Relaxed surfaces of TiSi39C40 (Cm)

Miller indices refer to the conventional cell with roughly a = 5.3 Å, b = 15.4 Å, c = 20.2 Å, beta = 90.0°. A slab's termination, or an adsorbate's site, needn't be the most stable one. Unless it was free, the lattice is the bulk crystal's, which may come from another functional.

A (010) slab (40 C, 39 Si and 1 Ti atoms), relaxed in RPBE with the first 16 atoms held:
80
Lattice="5.3977 0 0 -0.0012 20.3976 0 0 0 20.9373" pbc="T T F"
Si 5.395 -0.001 10.5
C 1.783 0.636 10.455
Si 1.797 2.557 10.466
C 0.003 3.202 10.476
Si 0.001 5.11 10.471
C 3.599 5.74 10.468
Si 3.599 7.654 10.468
C 0 8.285 10.467
Si 0 10.2 10.467
C 3.598 10.83 10.468
Si 3.598 12.746 10.468
C 0 13.38 10.469
Si -0.001 15.291 10.47
C 1.798 15.921 10.467
Si 1.797 17.838 10.467
C -0.001 18.476 10.474
Ti 5.34 0.161 7.144
C 0.006 3.147 7.326
C 5.396 13.439 7.328
C 1.847 0.684 7.363
C 3.654 5.777 7.41
C 5.374 8.367 7.383
C 3.622 10.928 7.393
C 1.743 16.035 7.414
C 0.005 18.642 7.387
Si 1.637 2.429 7.633
Si 5.222 4.924 7.58
Si 3.799 7.535 7.597
Si 5.214 10.118 7.582
Si 3.798 12.673 7.618
Si 0.169 15.196 7.593
Si 1.572 17.791 7.626
Si 0.888 12.772 8.85
Si 2.695 0.021 8.885
Si 4.508 2.533 8.91
C 2.732 3.222 8.912
Si 2.708 5.119 8.884
C 0.921 5.742 8.873
Si 0.889 7.667 8.86
C 2.675 8.301 8.886
Si 2.707 10.224 8.864
C 0.924 10.858 8.896
C 2.671 13.428 8.898
Si 2.69 15.337 8.873
C 4.468 15.981 8.89
Si 4.506 17.912 8.863
C 2.713 18.516 8.91
C 4.476 0.651 8.986
C 2.728 3.226 12.034
C 0.929 5.771 12.046
C 2.676 8.317 12.039
C 0.922 10.86 12.035
C 2.671 13.417 12.033
C 2.721 18.511 12.039
Si 2.689 0.032 12.062
C 4.473 0.664 12.069
Si 4.512 2.57 12.098
Si 2.708 5.126 12.055
Si 0.894 7.682 12.069
Si 2.706 10.23 12.068
Si 0.887 12.768 12.084
Si 2.691 15.318 12.052
C 4.469 15.957 12.05
Si 4.502 17.871 12.069
Si 1.605 2.469 13.324
Si 3.793 7.559 13.336
Si 3.794 12.667 13.321
Si 0.172 15.177 13.349
Si 1.606 17.751 13.335
Si 5.229 4.986 13.35
Si 5.216 10.125 13.357
Si 0.175 20.316 13.374
C 1.775 0.726 13.539
C 3.647 5.809 13.517
C 5.378 8.376 13.548
C 3.617 10.924 13.543
C 1.754 15.999 13.517
C 0.009 3.237 13.619
C 5.395 13.423 13.613
C 0.02 18.564 13.55

A (010) slab with C added as an adsorbate (41 C, 39 Si and 1 Ti atoms), relaxed in RPBE with the first 48 atoms held:
81
Lattice="5.3977 0 0 -0.0012 20.3976 0 0 0 20.9373" pbc="T T F"
Ti 5.34 0.161 5.894
C 1.847 0.684 6.113
C 0.006 3.147 6.076
C 5.374 8.367 6.133
C 3.622 10.928 6.143
C 5.396 13.439 6.078
C 0.005 18.642 6.137
C 3.654 5.777 6.16
C 1.743 16.035 6.164
Si 5.222 4.924 6.33
Si 3.799 7.535 6.347
Si 5.214 10.118 6.332
Si 0.169 15.196 6.343
Si 1.637 2.429 6.383
Si 3.798 12.673 6.368
Si 1.572 17.791 6.376
Si 2.695 0.021 7.635
Si 2.708 5.119 7.634
C 0.921 5.742 7.623
Si 0.889 7.667 7.61
C 2.675 8.301 7.636
Si 2.707 10.224 7.614
C 0.924 10.858 7.646
Si 0.888 12.772 7.6
C 2.671 13.428 7.648
Si 2.69 15.337 7.623
C 4.468 15.981 7.64
Si 4.506 17.912 7.613
C 4.476 0.651 7.736
Si 4.508 2.533 7.66
C 2.732 3.222 7.662
C 2.713 18.516 7.66
C 1.783 0.636 9.205
Si 1.797 2.557 9.216
C 0.003 3.202 9.226
Si 0.001 5.11 9.221
C 3.599 5.74 9.218
Si 3.599 7.654 9.218
C 0 8.285 9.217
Si 0 10.2 9.217
C 3.598 10.83 9.218
Si 3.598 12.746 9.218
C 0 13.38 9.219
Si -0.001 15.291 9.22
C 1.798 15.921 9.217
Si 1.797 17.838 9.217
C -0.001 18.476 9.224
Si 5.395 -0.001 9.25
Si 0.946 12.734 10.715
Si 2.687 0.027 10.81
C 4.471 0.66 10.82
Si 4.512 2.566 10.849
C 2.728 3.222 10.786
Si 2.709 5.123 10.807
C 0.931 5.771 10.796
Si 0.897 7.682 10.817
C 2.683 8.315 10.792
Si 2.725 10.224 10.838
C 0.934 10.849 10.783
C 2.694 13.403 10.768
Si 2.671 15.326 10.816
C 4.461 15.953 10.764
Si 4.496 17.864 10.802
C 2.718 18.508 10.785
Si 1.604 2.461 12.075
Si 5.232 4.982 12.101
Si 3.797 7.554 12.09
Si 5.199 10.116 12.098
Si 1.627 17.757 12.116
Si 0.168 20.303 12.127
Si 3.632 12.683 12.227
C 0.065 13.429 12.162
Si 0.062 15.37 12.25
C 1.769 0.716 12.287
C 3.649 5.805 12.268
C 5.382 8.372 12.294
C 1.756 16.003 12.292
C 0.017 18.547 12.292
C 0.01 3.234 12.369
C 3.604 10.9 12.356
C 4.617 13.961 13.129

A (010) slab with C added as an adsorbate (41 C, 39 Si and 1 Ti atoms), relaxed in RPBE with the first 48 atoms held:
81
Lattice="5.3977 0 0 -0.0012 20.3976 0 0 0 20.9373" pbc="T T F"
C 1.775 0.726 6.148
C 0.009 3.237 6.068
C 5.378 8.376 6.139
C 3.617 10.924 6.144
C 5.395 13.423 6.075
C 0.02 18.564 6.137
C 3.647 5.809 6.171
C 1.754 15.999 6.17
Si 5.229 4.986 6.337
Si 5.216 10.125 6.331
Si 0.172 15.177 6.338
Si 0.175 20.316 6.313
Si 1.605 2.469 6.364
Si 3.793 7.559 6.351
Si 3.794 12.667 6.366
Si 1.606 17.751 6.353
Si 2.689 0.032 7.625
C 4.473 0.664 7.618
Si 4.512 2.57 7.589
Si 2.708 5.126 7.632
C 0.929 5.771 7.641
Si 0.894 7.682 7.618
C 2.676 8.317 7.649
Si 2.706 10.23 7.619
Si 0.887 12.768 7.603
Si 2.691 15.318 7.635
C 4.469 15.957 7.637
Si 4.502 17.871 7.618
C 2.721 18.511 7.648
C 2.728 3.226 7.653
C 0.922 10.86 7.652
C 2.671 13.417 7.654
Si 5.395 -0.001 9.187
C 1.783 0.636 9.232
Si 1.797 2.557 9.221
C 0.003 3.202 9.211
Si 0.001 5.11 9.216
C 3.599 5.74 9.219
Si 3.599 7.654 9.219
C 0 8.285 9.22
Si 0 10.2 9.22
C 3.598 10.83 9.219
Si 3.598 12.746 9.219
C 0 13.38 9.218
Si -0.001 15.291 9.217
C 1.798 15.921 9.221
Si 1.797 17.838 9.22
C -0.001 18.476 9.213
C 4.457 0.637 10.695
Si 4.447 2.504 10.683
Si 2.669 0.022 10.823
C 2.705 3.211 10.763
Si 2.729 5.127 10.814
C 0.936 5.754 10.769
Si 0.898 7.669 10.808
C 2.679 8.306 10.794
Si 2.709 10.222 10.82
C 0.925 10.856 10.791
Si 0.888 12.767 10.837
C 2.672 13.422 10.79
Si 2.691 15.328 10.813
C 4.468 15.977 10.798
Si 4.503 17.905 10.811
C 2.711 18.514 10.781
Si 3.777 7.551 12.119
Si 5.223 10.108 12.109
Si 3.799 12.665 12.071
Si 0.17 15.189 12.094
Si 1.587 17.771 12.06
Si 1.808 2.463 12.23
C 5.335 3.17 12.169
Si 5.338 5.148 12.247
C 3.65 5.794 12.295
C 5.38 8.355 12.296
C 3.628 10.92 12.292
C 1.749 16.019 12.277
C 0.016 18.614 12.287
C 1.873 0.669 12.399
C 5.395 13.434 12.36
Ti 5.351 0.11 12.524
C 0.785 3.738 13.117
